Relaxed crystal structures

CsTlTa2S6 (P3m1), relaxed in r2SCAN:
{"group": "P3m1", "cell": {"a": 7.201, "c": 6.02}, "sites": [["Tl", "1b", "1/3", "2/3", 0.76], ["Cs", "1c", "2/3", "1/3", 0.2402], ["Ta", "1a", 0, 0, 0.0348], ["Ta", "1a", 0, 0, 0.5342], ["S", "3d", 0.1579, 0.8421, 0.2364], ["S", "3d", 0.8426, 0.1574, 0.7376]]}

CsTlTa2S6 (Cm), relaxed in r2SCAN:
{"group": "Cm", "cell": {"a": 13.548, "b": 7.122, "c": 6.161, "beta": 86.3}, "sites": [["Cs", "2a", 0, 0, 0], ["Tl", "2a", 0.3091, 0, 0.4313], ["Ta", "2a", 0.6401, 0, 0.2244], ["Ta", "2a", 0.7182, 0, 0.7148], ["S", "2a", 0.4952, 0, 1.0791], ["S", "2a", 0.8634, 0, 0.5307], ["S", "4b", 0.1283, 0.2702, 0.5227], ["S", "4b", 0.2301, 0.2691, 0.0091]]}

TlAgCdS2 (I-4m2), relaxed in r2SCAN:
{"group": "I-4m2", "cell": {"a": 4.189, "c": 13.734}, "sites": [["Tl", "2a", 0, 0, 0], ["Ag", "2c", 0, 0.5, 0.25], ["Cd", "2d", 0, 0.5, 0.75], ["S", "4e", 0, 0, 0.3666]]}

RbTlIn2S4 (P4/mcc), relaxed in r2SCAN:
{"group": "P4/mcc", "cell": {"a": 7.987, "c": 6.746}, "sites": [["Tl", "2a", 0, 0, 0.25], ["Rb", "2c", 0.5, 0.5, 0.25], ["In", "4f", 0, 0.5, 0.25], ["S", "8m", 0.1617, 0.665, 0]]}

TlCuZnS2 (I-4m2), relaxed in r2SCAN:
{"group": "I-4m2", "cell": {"a": 3.867, "c": 13.542}, "sites": [["Tl", "2a", 0, 0, 0], ["Cu", "2c", 0, 0.5, 0.25], ["Zn", "2d", 0, 0.5, 0.75], ["S", "4e", 0, 0, 0.3536]]}
